Relaxed crystal structures

Ag3Co2F7 (P1), relaxed in r2SCAN+U:
{"group": "P1", "cell": {"a": 3.064, "b": 5.526, "c": 9.855, "alpha": 73.74, "beta": 85.25, "gamma": 76.57}, "sites": [["Ag", "1a", 0, 0, 0], ["Ag", "1a", 0.0089, 0.602, 0.7998], ["Ag", "1a", 0.3891, 0.8312, 0.3992], ["Co", "1a", 0.6483, 0.421, 0.1979], ["Co", "1a", 0.6588, 0.2207, 0.6014], ["F", "1a", 0.033, 0.6557, 0.2346], ["F", "1a", 0.0517, 0.4911, 0.5649], ["F", "1a", 0.2603, 0.1864, 0.1637], ["F", "1a", 0.2642, 0.9531, 0.6357], ["F", "1a", 0.5729, 0.6262, 0.9964], ["F", "1a", 0.5948, 0.2264, 0.8038], ["F", "1a", 0.7026, 0.2071, 0.3995]]}

Ag3Co2F7 (P-1), relaxed in r2SCAN+U:
{"group": "P-1", "cell": {"a": 5.382, "b": 5.066, "c": 6.641, "alpha": 112.26, "beta": 92.61, "gamma": 104.68}, "sites": [["Ag", "2i", 0.3798, 0.177, 0.3681], ["Ag", "1g", 0, 0.5, 0.5], ["Co", "2i", 0.2092, 0.3276, 0.9325], ["F", "1a", 0, 0, 0], ["F", "2i", 0.5329, 0.3435, 0.1186], ["F", "2i", 0.1164, 0.6237, 0.2118], ["F", "2i", 0.7449, 0.958, 0.3602]]}

Ag3Co2F7 (P-1), relaxed in r2SCAN+U:
{"group": "P-1", "cell": {"a": 3.141, "b": 5.251, "c": 10.021, "alpha": 94.25, "beta": 95.31, "gamma": 105.72}, "sites": [["Ag", "1a", 0, 0, 0], ["Ag", "2i", 0.0421, 0.5744, 0.1851], ["Co", "2i", 0.2264, 0.8704, 0.6173], ["F", "1e", 0.5, 0.5, 0], ["F", "2i", 0.1617, 0.867, 0.4108], ["F", "2i", 0.3529, 0.9994, 0.8139], ["F", "2i", 0.3756, 0.3696, 0.3558]]}

Ag3Co2F7 (C2/m), relaxed in r2SCAN+U:
{"group": "C2/m", "cell": {"a": 18.186, "b": 3.262, "c": 5.171, "beta": 101.35}, "sites": [["Ag", "2a", 0, 0, 0], ["Ag", "4i", 0.4021, 0, 0.3575], ["Co", "4i", 0.2918, 0, 0.7785], ["F", "2c", 0, 0, 0.5], ["F", "4i", 0.196, 0, 0.4663], ["F", "4i", 0.1955, 0, 0.9583], ["F", "4i", 0.4048, 0, 0.8532]]}

Ag3Co2F7 (Fmm2), relaxed in r2SCAN+U:
{"group": "Fmm2", "cell": {"a": 19.924, "b": 5.679, "c": 5.675}, "sites": [["Ag", "4a", 0, 0, 0.54], ["Ag", "8d", 0.1856, 0, 0.5125], ["Co", "8d", 0.1011, 0, 0.0246], ["F", "4a", 0, 0, 1.0112], ["F", "8d", 0.2013, 0, 1.0508], ["F", "16e", 0.0973, 0.2498, 0.2757]]}

Ag3Co2F7 (P1), relaxed in r2SCAN+U:
{"group": "P1", "cell": {"a": 5.379, "b": 5.122, "c": 6.639, "alpha": 112.97, "beta": 91.46, "gamma": 105.39}, "sites": [["Ag", "1a", 0.3798, 0.177, 0.3681], ["Ag", "1a", 0.617, 0.8231, 0.6376], ["Ag", "1a", -0.0078, 0.4914, 0.4922], ["Co", "1a", 0.2099, 0.33, 0.9344], ["Co", "1a", 0.7943, 0.677, 0.0715], ["F", "1a", 0.0074, 0.0238, 0.0279], ["F", "1a", 0.5346, 0.341, 0.1137], ["F", "1a", 0.4727, 0.6635, 0.8883], ["F", "1a", 0.1143, 0.628, 0.2143], ["F", "1a", 0.8966, 0.3905, 0.7915], ["F", "1a", 0.7374, 0.9532, 0.3675], ["F", "1a", 0.2595, 0.0412, 0.6445]]}
